Relaxed surfaces of K2VSbS3Se2 (Ama2)

Miller indices refer to the conventional cell with roughly a = 9.2 Å, b = 17.0 Å, c = 6.8 Å. A slab's termination, or an adsorbate's site, needn't be the most stable one. Unless it was free, the lattice is the bulk crystal's, which may come from another functional.

A (120) slab with H added as an adsorbate (1 H, 8 K, 12 S, 4 Sb, 8 Se and 4 V atoms, net moment 1 μB), relaxed in r2SCAN+rVV10 with the first 18 atoms held:
37
Lattice="6.7425 0 0 3.3712 12.4505 0 0 0 25.2656" pbc="T T F"
S 4.843 11.031 6.573
K 3.188 1.557 6.746
Sb 5.943 5.093 6.696
Se 6.526 7.69 6.744
S 8.162 11.01 6.681
S 3.623 4.959 6.777
K 3.185 8.191 7.081
Se 6.542 1.76 7.185
V 9.901 11.87 7.433
V 6.591 7.264 9.049
Se 6.698 4.931 9.229
K 6.593 10.928 9.616
Sb 5.986 1.679 9.808
Se 3.259 11.551 9.762
S 3.645 1.705 9.883
S 8.293 8.076 9.929
K 3.296 5.029 9.983
S 4.89 8.019 10.008
S 4.923 4.412 12.75
S 1.529 4.512 12.692
K 6.68 7.409 12.734
S 6.746 10.685 12.834
K 2.727 1.452 12.908
Sb 9.085 10.854 13.041
Se 6.036 1.021 13.371
Se 3.362 7.569 13.553
V 3.25 5.225 13.666
K 6.651 4.241 15.51
V 6.562 0.597 15.669
Se 9.457 10.714 15.687
K 6.113 10.396 15.903
S 1.841 1.058 15.974
Se 3.221 4.725 15.954
S 7.013 7.336 15.957
Sb 2.596 7.311 16.067
H 4.098 1.552 16.628
S 5.336 1.755 17.145

A (120) slab with H added as an adsorbate (1 H, 8 K, 12 S, 4 Sb, 8 Se and 4 V atoms, net moment 1 μB), relaxed in r2SCAN+rVV10 with the first 18 atoms held:
37
Lattice="6.7425 0 0 3.3712 12.4505 0 0 0 25.2656" pbc="T T F"
S 4.843 11.031 6.573
K 3.188 1.557 6.746
Sb 5.943 5.093 6.696
Se 6.526 7.69 6.744
S 8.162 11.01 6.681
S 3.623 4.959 6.777
K 3.185 8.191 7.081
Se 6.542 1.76 7.185
V 9.901 11.87 7.433
V 6.591 7.264 9.049
Se 6.698 4.931 9.229
K 6.593 10.928 9.616
Sb 5.986 1.679 9.808
Se 3.259 11.551 9.762
S 3.645 1.705 9.883
S 8.293 8.076 9.929
K 3.296 5.029 9.983
S 4.89 8.019 10.008
S 1.464 4.433 12.733
K 6.595 7.387 12.714
S 4.954 4.456 12.797
S 7.04 10.739 12.924
Se 6.638 0.94 13.004
Sb 9.385 10.795 12.997
K 3.241 1.585 13.092
V 3.188 5.168 13.687
Se 3.221 7.619 13.758
V 6.535 0.665 15.331
K 6.554 4.275 15.557
Se 3.171 10.784 15.631
K 6.555 11.175 16.005
S 4.795 1.545 16.062
S 7.119 7.703 16.144
S 1.47 1.536 16.18
Se 3.145 4.91 16.16
Sb 2.911 7.439 16.274
H 6.885 7.374 17.427

A (120) slab (8 K, 12 S, 4 Sb, 8 Se and 4 V atoms), relaxed in r2SCAN+rVV10 with the first 18 atoms held:
36
Lattice="6.7425 0 0 3.3712 12.4505 0 0 0 25.2656" pbc="T T F"
S 4.843 11.031 6.573
K 3.188 1.557 6.746
Sb 5.943 5.093 6.696
Se 6.526 7.69 6.744
S 8.162 11.01 6.681
S 3.623 4.959 6.777
K 3.185 8.191 7.081
Se 6.542 1.76 7.185
V 9.901 11.87 7.433
V 6.591 7.264 9.049
Se 6.698 4.931 9.229
K 6.593 10.928 9.616
Sb 5.986 1.679 9.808
Se 3.259 11.551 9.762
S 3.645 1.705 9.883
S 8.293 8.076 9.929
K 3.296 5.029 9.983
S 4.89 8.019 10.008
S 1.526 4.426 12.755
S 4.929 4.371 12.828
K 6.674 7.422 12.78
S 7.024 10.746 12.881
Se 6.639 0.901 13
Sb 9.365 10.773 12.951
K 3.229 1.521 13.152
Se 3.333 7.516 13.526
V 3.228 5.184 13.71
V 6.539 0.58 15.33
Se 3.182 10.69 15.575
K 6.568 4.258 15.677
Se 3.167 4.76 16.015
S 7.005 7.489 15.986
K 6.568 10.889 16.018
S 4.8 1.439 16.084
Sb 2.583 7.356 16.061
S 1.48 1.419 16.191

A (120) slab (8 K, 12 S, 4 Sb, 8 Se and 4 V atoms), relaxed in HSE06+D4 with the first 18 atoms held:
36
Lattice="6.7425 0 0 3.3712 12.4505 0 0 0 25.2656" pbc="T T F"
S 4.843 11.031 6.573
K 3.188 1.557 6.746
Sb 5.943 5.093 6.696
Se 6.526 7.69 6.744
S 8.162 11.01 6.681
S 3.623 4.959 6.777
K 3.185 8.191 7.081
Se 6.542 1.76 7.185
V 9.901 11.87 7.433
V 6.591 7.264 9.049
Se 6.698 4.931 9.229
K 6.593 10.928 9.616
Sb 5.986 1.679 9.808
Se 3.259 11.551 9.762
S 3.645 1.705 9.883
S 8.293 8.076 9.929
K 3.296 5.029 9.983
S 4.89 8.019 10.008
S 1.534 4.472 12.78
K 6.678 7.461 12.784
S 4.905 4.397 12.854
S 7.053 10.77 12.884
Se 6.635 0.907 12.983
Sb 9.382 10.792 12.951
K 3.218 1.528 13.113
Se 3.342 7.534 13.528
V 3.224 5.213 13.723
V 6.521 0.596 15.303
Se 3.183 10.714 15.558
K 6.556 4.297 15.702
S 4.792 1.442 16.036
Se 3.166 4.793 16.017
Sb 2.607 7.377 16.048
S 7.035 7.499 15.968
K 6.555 10.855 16.026
S 1.436 1.443 16.159

A (120) slab with H added as an adsorbate (1 H, 8 K, 12 S, 4 Sb, 8 Se and 4 V atoms, net moment 1 μB), relaxed in HSE06+D4 with the first 18 atoms held:
37
Lattice="6.7425 0 0 3.3712 12.4505 0 0 0 25.2656" pbc="T T F"
S 4.843 11.031 6.573
K 3.188 1.557 6.746
Sb 5.943 5.093 6.696
Se 6.526 7.69 6.744
S 8.162 11.01 6.681
S 3.623 4.959 6.777
K 3.185 8.191 7.081
Se 6.542 1.76 7.185
V 9.901 11.87 7.433
V 6.591 7.264 9.049
Se 6.698 4.931 9.229
K 6.593 10.928 9.616
Sb 5.986 1.679 9.808
Se 3.259 11.551 9.762
S 3.645 1.705 9.883
S 8.293 8.076 9.929
K 3.296 5.029 9.983
S 4.89 8.019 10.008
S 1.537 4.542 12.723
K 6.677 7.453 12.742
S 4.9 4.438 12.785
S 6.777 10.714 12.834
K 2.732 1.458 12.885
Sb 9.107 10.875 13.026
Se 6.048 1.023 13.308
Se 3.361 7.589 13.536
V 3.241 5.257 13.677
V 6.549 0.615 15.611
K 6.641 4.31 15.557
Se 9.471 10.731 15.649
S 1.805 1.088 15.926
S 7.032 7.385 15.934
K 6.13 10.424 15.888
Se 3.213 4.787 15.96
Sb 2.611 7.363 16.038
H 4.076 1.558 16.526
S 5.302 1.767 17.063
